Relaxed structures from a DFT study of Rh(C2H4)(PF3)2 adsorbed on Rh(111)

They can include metastable forms and reference structures, such as a clean host or a free molecule. Learned potentials proposed many of the starting structures, and made any amorphous part.

A slab (C2F6H4P2Rh101), relaxed in rev-vdW-DF2 with the first 50 atoms held:
115
Lattice="13.4753 0 0 -6.7377 11.67 0 0 0 25" pbc="T T F"
Rh 0 1.556 6
Rh 2.695 1.556 6
Rh 5.39 1.556 6
Rh 8.085 1.556 6
Rh 10.78 1.556 6
Rh -1.347 3.89 6
Rh 1.348 3.89 6
Rh 4.043 3.89 6
Rh 6.738 3.89 6
Rh 9.433 3.89 6
Rh -2.695 6.224 6
Rh 0 6.224 6
Rh 2.695 6.224 6
Rh 5.39 6.224 6
Rh 8.085 6.224 6
Rh -4.043 8.558 6
Rh -1.347 8.558 6
Rh 1.348 8.558 6
Rh 4.043 8.558 6
Rh 6.738 8.558 6
Rh -5.39 10.892 6
Rh -2.695 10.892 6
Rh 0 10.892 6
Rh 2.695 10.892 6
Rh 5.39 10.892 6
Rh 1.348 0.778 8.2
Rh 4.043 0.778 8.2
Rh 6.738 0.778 8.2
Rh 9.433 0.778 8.2
Rh 12.128 0.778 8.2
Rh 0 3.112 8.2
Rh 2.695 3.112 8.2
Rh 5.39 3.112 8.2
Rh 8.085 3.112 8.2
Rh 10.78 3.112 8.2
Rh -1.347 5.446 8.2
Rh 1.348 5.446 8.2
Rh 4.043 5.446 8.2
Rh 6.738 5.446 8.2
Rh 9.433 5.446 8.2
Rh -2.695 7.78 8.2
Rh 0 7.78 8.2
Rh 2.695 7.78 8.2
Rh 5.39 7.78 8.2
Rh 8.085 7.78 8.2
Rh -4.043 10.114 8.2
Rh -1.347 10.114 8.2
Rh 1.348 10.114 8.2
Rh 4.043 10.114 8.2
Rh 6.738 10.114 8.2
Rh 2.698 0.001 10.355
Rh 1.348 2.333 10.354
Rh 4.046 2.337 10.356
Rh 6.742 2.331 10.36
Rh 9.433 2.329 10.357
Rh 12.121 2.326 10.364
Rh -2.695 4.666 10.356
Rh -0.001 4.668 10.354
Rh 2.695 4.678 10.358
Rh 5.39 4.687 10.387
Rh 8.083 4.669 10.357
Rh -4.043 7.002 10.358
Rh -1.346 7.004 10.356
Rh 1.352 7.01 10.355
Rh 4.038 7.019 10.377
Rh 6.734 7.005 10.358
Rh -2.69 9.337 10.355
Rh 0.016 9.338 10.37
Rh 2.7 9.342 10.398
Rh 5.376 9.338 10.369
Rh 8.083 9.334 10.354
Rh -1.336 11.666 10.361
Rh 1.366 11.661 10.384
Rh 4.033 11.657 10.381
Rh 6.732 11.664 10.362
Rh 0.013 1.558 12.527
Rh 2.698 1.553 12.525
Rh 5.388 1.556 12.528
Rh 8.074 1.57 12.526
Rh 10.801 1.585 12.525
Rh -1.342 3.893 12.524
Rh 1.344 3.877 12.529
Rh 4.037 3.871 12.528
Rh 6.746 3.883 12.528
Rh 9.435 3.898 12.524
Rh -2.695 6.222 12.527
Rh -0.012 6.208 12.526
Rh 2.662 6.19 12.522
Rh 8.106 6.219 12.522
Rh 1.298 8.525 12.515
Rh -4.03 8.557 12.526
Rh -1.356 8.554 12.527
Rh 6.786 8.581 12.507
Rh -5.374 10.896 12.526
Rh -2.694 10.893 12.527
Rh -0.02 10.894 12.534
Rh 5.425 10.898 12.534
Rh 5.39 6.198 12.577
Rh 4.117 8.51 12.678
Rh 2.717 10.925 12.77
H 5.272 6.5 14.399
C 4.75 7.544 14.516
Rh 2.426 8.912 14.694
H 5.528 8.202 14.931
P 2.856 11.355 14.927
F 10.219 1.179 15.096
H 3.091 6.381 15.354
C 3.592 7.357 15.419
F 8.364 0.015 15.878
F -0.574 9.413 15.882
F 0.106 7.138 16.031
P 0.759 8.578 16.019
F 3.91 10.772 15.997
H 3.764 7.654 16.468
F 0.957 8.735 17.581

A slab (C2F6H4P2Rh101), relaxed in rev-vdW-DF2 with the first 50 atoms held:
115
Lattice="13.4753 0 0 -6.7377 11.67 0 0 0 25" pbc="T T F"
Rh 0 1.556 6
Rh 2.695 1.556 6
Rh 5.39 1.556 6
Rh 8.085 1.556 6
Rh 10.78 1.556 6
Rh -1.347 3.89 6
Rh 1.348 3.89 6
Rh 4.043 3.89 6
Rh 6.738 3.89 6
Rh 9.433 3.89 6
Rh -2.695 6.224 6
Rh 0 6.224 6
Rh 2.695 6.224 6
Rh 5.39 6.224 6
Rh 8.085 6.224 6
Rh -4.043 8.558 6
Rh -1.347 8.558 6
Rh 1.348 8.558 6
Rh 4.043 8.558 6
Rh 6.738 8.558 6
Rh -5.39 10.892 6
Rh -2.695 10.892 6
Rh 0 10.892 6
Rh 2.695 10.892 6
Rh 5.39 10.892 6
Rh 1.348 0.778 8.2
Rh 4.043 0.778 8.2
Rh 6.738 0.778 8.2
Rh 9.433 0.778 8.2
Rh 12.128 0.778 8.2
Rh 0 3.112 8.2
Rh 2.695 3.112 8.2
Rh 5.39 3.112 8.2
Rh 8.085 3.112 8.2
Rh 10.78 3.112 8.2
Rh -1.347 5.446 8.2
Rh 1.348 5.446 8.2
Rh 4.043 5.446 8.2
Rh 6.738 5.446 8.2
Rh 9.433 5.446 8.2
Rh -2.695 7.78 8.2
Rh 0 7.78 8.2
Rh 2.695 7.78 8.2
Rh 5.39 7.78 8.2
Rh 8.085 7.78 8.2
Rh -4.043 10.114 8.2
Rh -1.347 10.114 8.2
Rh 1.348 10.114 8.2
Rh 4.043 10.114 8.2
Rh 6.738 10.114 8.2
Rh 8.088 0.002 10.35
Rh -1.348 2.333 10.355
Rh 1.35 2.33 10.359
Rh 4.046 2.328 10.366
Rh 6.733 2.328 10.362
Rh 9.431 2.331 10.357
Rh -2.693 4.672 10.36
Rh -0.001 4.674 10.366
Rh 2.695 4.665 10.359
Rh 5.389 4.665 10.361
Rh 8.085 4.665 10.359
Rh -4.04 7.004 10.359
Rh -1.35 7.018 10.383
Rh 1.341 7 10.367
Rh 4.041 7 10.357
Rh 6.738 7 10.359
Rh -5.382 9.334 10.361
Rh -2.68 9.331 10.392
Rh -0.007 9.337 10.387
Rh 2.687 9.333 10.36
Rh 5.39 9.335 10.359
Rh -6.735 11.667 10.359
Rh -4.041 11.667 10.357
Rh -1.345 11.66 10.366
Rh 4.04 11.668 10.358
Rh 2.695 1.548 12.53
Rh -0.003 1.553 12.528
Rh 8.088 1.555 12.523
Rh 10.784 1.553 12.527
Rh -1.348 3.875 12.525
Rh 1.354 3.88 12.527
Rh 4.044 3.884 12.531
Rh 6.739 3.883 12.53
Rh 9.434 3.882 12.529
Rh -2.716 6.206 12.525
Rh 0.009 6.204 12.531
Rh 2.709 6.214 12.529
Rh 5.392 6.218 12.528
Rh 8.079 6.213 12.531
Rh -4.061 8.534 12.534
Rh 1.379 8.547 12.534
Rh 4.05 8.554 12.528
Rh 6.734 8.553 12.527
Rh -5.399 10.89 12.521
Rh -2.731 10.893 12.531
Rh 0.033 10.897 12.549
Rh 2.701 10.889 12.52
Rh 5.391 10.889 12.529
Rh 5.393 1.558 12.559
Rh -1.335 8.555 12.771
Rh -1.392 10.617 14.714
F -0.728 6.602 14.975
P -1.088 8.223 14.973
H 7.549 0.623 15.072
F -4.561 9.958 15.549
H 1.235 10.577 15.618
C 0.508 11.389 15.61
F 2.827 0.561 15.915
P -3.254 10.794 15.861
F -2.296 7.968 15.985
F 0.121 8.453 15.999
C -0.497 11.468 16.575
H 5.78 0.763 16.798
F -3.236 10.52 17.419
H -0.572 10.715 17.361

A slab (C2F6H4P2Rh101), relaxed in rev-vdW-DF2 with the first 50 atoms held:
115
Lattice="13.4753 0 0 -6.7377 11.67 0 0 0 25" pbc="T T F"
Rh 0 1.556 6
Rh 2.695 1.556 6
Rh 5.39 1.556 6
Rh 8.085 1.556 6
Rh 10.78 1.556 6
Rh -1.347 3.89 6
Rh 1.348 3.89 6
Rh 4.043 3.89 6
Rh 6.738 3.89 6
Rh 9.433 3.89 6
Rh -2.695 6.224 6
Rh 0 6.224 6
Rh 2.695 6.224 6
Rh 5.39 6.224 6
Rh 8.085 6.224 6
Rh -4.043 8.558 6
Rh -1.347 8.558 6
Rh 1.348 8.558 6
Rh 4.043 8.558 6
Rh 6.738 8.558 6
Rh -5.39 10.892 6
Rh -2.695 10.892 6
Rh 0 10.892 6
Rh 2.695 10.892 6
Rh 5.39 10.892 6
Rh 1.348 0.778 8.2
Rh 4.043 0.778 8.2
Rh 6.738 0.778 8.2
Rh 9.433 0.778 8.2
Rh 12.128 0.778 8.2
Rh 0 3.112 8.2
Rh 2.695 3.112 8.2
Rh 5.39 3.112 8.2
Rh 8.085 3.112 8.2
Rh 10.78 3.112 8.2
Rh -1.347 5.446 8.2
Rh 1.348 5.446 8.2
Rh 4.043 5.446 8.2
Rh 6.738 5.446 8.2
Rh 9.433 5.446 8.2
Rh -2.695 7.78 8.2
Rh 0 7.78 8.2
Rh 2.695 7.78 8.2
Rh 5.39 7.78 8.2
Rh 8.085 7.78 8.2
Rh -4.043 10.114 8.2
Rh -1.347 10.114 8.2
Rh 1.348 10.114 8.2
Rh 4.043 10.114 8.2
Rh 6.738 10.114 8.2
Rh -0.001 0 10.358
Rh 2.696 0.001 10.357
Rh 5.392 0.011 10.36
Rh 8.085 0.016 10.372
Rh 10.778 0.011 10.361
Rh 1.348 2.335 10.354
Rh 4.048 2.337 10.355
Rh 6.745 2.346 10.383
Rh 9.424 2.346 10.38
Rh 12.123 2.335 10.353
Rh -0.005 4.671 10.354
Rh 2.7 4.671 10.354
Rh 5.402 4.661 10.374
Rh 8.085 4.657 10.417
Rh 10.768 4.661 10.375
Rh -1.354 7.001 10.36
Rh 1.347 7.008 10.351
Rh 4.047 7.002 10.36
Rh 6.739 6.991 10.366
Rh 9.43 6.991 10.365
Rh -5.39 9.334 10.356
Rh -2.695 9.337 10.356
Rh 0.001 9.346 10.355
Rh 2.694 9.346 10.356
Rh 5.389 9.337 10.358
Rh 5.363 1.538 12.534
Rh 8.088 1.529 12.537
Rh 10.808 1.542 12.528
Rh 0.009 1.552 12.523
Rh 2.689 1.551 12.525
Rh -1.313 3.886 12.507
Rh 1.349 3.892 12.521
Rh 4.012 3.882 12.507
Rh 0.014 6.233 12.52
Rh 2.685 6.232 12.518
Rh -2.681 6.255 12.526
Rh 5.384 6.254 12.521
Rh 8.087 6.26 12.544
Rh -4.039 8.572 12.528
Rh -1.34 8.569 12.526
Rh 1.349 8.559 12.527
Rh 4.038 8.567 12.526
Rh 6.74 8.572 12.528
Rh -5.388 10.892 12.525
Rh -2.695 10.888 12.528
Rh 0.002 10.888 12.527
Rh 2.695 10.889 12.526
Rh 5.393 10.889 12.528
Rh 6.696 3.918 12.768
Rh 9.481 3.923 12.752
Rh 8.107 2.583 14.74
P 6.121 3.969 14.945
P 10.027 3.983 14.955
F 5.107 5.251 15.025
F -2.566 5.362 15.031
H 9.375 0.338 15.512
F 5.047 2.946 15.52
F 11.208 3.041 15.453
H 6.861 0.342 15.555
C 7.427 1.085 16.125
C 8.831 1.083 16.102
F 6.78 4.436 16.33
F 9.416 4.34 16.4
H 6.884 1.558 16.947
H 9.403 1.552 16.906

A slab (C2F6H4P2Rh101), relaxed in rev-vdW-DF2 with the first 50 atoms held:
115
Lattice="13.4753 0 0 -6.7377 11.67 0 0 0 25" pbc="T T F"
Rh 0 1.556 6
Rh 2.695 1.556 6
Rh 5.39 1.556 6
Rh 8.085 1.556 6
Rh 10.78 1.556 6
Rh -1.347 3.89 6
Rh 1.348 3.89 6
Rh 4.043 3.89 6
Rh 6.738 3.89 6
Rh 9.433 3.89 6
Rh -2.695 6.224 6
Rh 0 6.224 6
Rh 2.695 6.224 6
Rh 5.39 6.224 6
Rh 8.085 6.224 6
Rh -4.043 8.558 6
Rh -1.347 8.558 6
Rh 1.348 8.558 6
Rh 4.043 8.558 6
Rh 6.738 8.558 6
Rh -5.39 10.892 6
Rh -2.695 10.892 6
Rh 0 10.892 6
Rh 2.695 10.892 6
Rh 5.39 10.892 6
Rh 1.348 0.778 8.2
Rh 4.043 0.778 8.2
Rh 6.738 0.778 8.2
Rh 9.433 0.778 8.2
Rh 12.128 0.778 8.2
Rh 0 3.112 8.2
Rh 2.695 3.112 8.2
Rh 5.39 3.112 8.2
Rh 8.085 3.112 8.2
Rh 10.78 3.112 8.2
Rh -1.347 5.446 8.2
Rh 1.348 5.446 8.2
Rh 4.043 5.446 8.2
Rh 6.738 5.446 8.2
Rh 9.433 5.446 8.2
Rh -2.695 7.78 8.2
Rh 0 7.78 8.2
Rh 2.695 7.78 8.2
Rh 5.39 7.78 8.2
Rh 8.085 7.78 8.2
Rh -4.043 10.114 8.2
Rh -1.347 10.114 8.2
Rh 1.348 10.114 8.2
Rh 4.043 10.114 8.2
Rh 6.738 10.114 8.2
Rh 0.005 0.006 10.354
Rh 2.691 -0.001 10.363
Rh 5.392 0.001 10.362
Rh 8.079 0.005 10.353
Rh 1.347 2.333 10.361
Rh 4.043 2.334 10.36
Rh 6.738 2.333 10.362
Rh 9.434 2.331 10.362
Rh 12.126 2.331 10.359
Rh -2.696 4.668 10.361
Rh 0 4.668 10.359
Rh 2.697 4.673 10.362
Rh 5.389 4.672 10.362
Rh 8.084 4.668 10.36
Rh -4.043 7.002 10.36
Rh -1.348 7.002 10.36
Rh 1.349 7.007 10.363
Rh 4.042 7.001 10.362
Rh 6.736 7.005 10.361
Rh -2.695 9.337 10.36
Rh 0.003 9.337 10.361
Rh 2.7 9.338 10.376
Rh 5.384 9.34 10.377
Rh 8.08 9.336 10.364
Rh 4.041 11.661 10.378
Rh 8.091 1.548 12.528
Rh 0.003 1.553 12.527
Rh 2.701 1.557 12.532
Rh 5.392 1.555 12.532
Rh 10.783 1.573 12.533
Rh -1.342 3.89 12.53
Rh 1.35 3.888 12.531
Rh 4.047 3.884 12.532
Rh 6.742 3.887 12.532
Rh 9.432 3.89 12.532
Rh -2.692 6.222 12.53
Rh 0 6.216 12.529
Rh 2.699 6.219 12.528
Rh 5.391 6.221 12.526
Rh 8.089 6.219 12.53
Rh 1.334 8.548 12.539
Rh 6.753 8.549 12.538
Rh -4.036 8.557 12.53
Rh -1.348 8.557 12.529
Rh -5.388 10.894 12.527
Rh -2.691 10.89 12.531
Rh 0.007 10.893 12.527
Rh 4.05 8.557 12.577
Rh 2.694 10.886 12.572
Rh 5.396 10.897 12.566
Rh 4.066 10.093 14.723
H 11.195 1.172 14.972
H 8.883 0.312 15.353
F 1.194 8.577 15.55
F 3.063 7.072 15.642
F 6.567 8.114 15.676
P 2.769 8.623 15.727
F 7.235 10.418 15.665
C 10.992 0.453 15.775
P 5.916 9.552 15.776
C 2.969 11.646 15.987
H 11.738 0.422 16.572
H 2.695 11.223 16.955
F 2.763 8.709 17.313
F 5.81 9.602 17.36
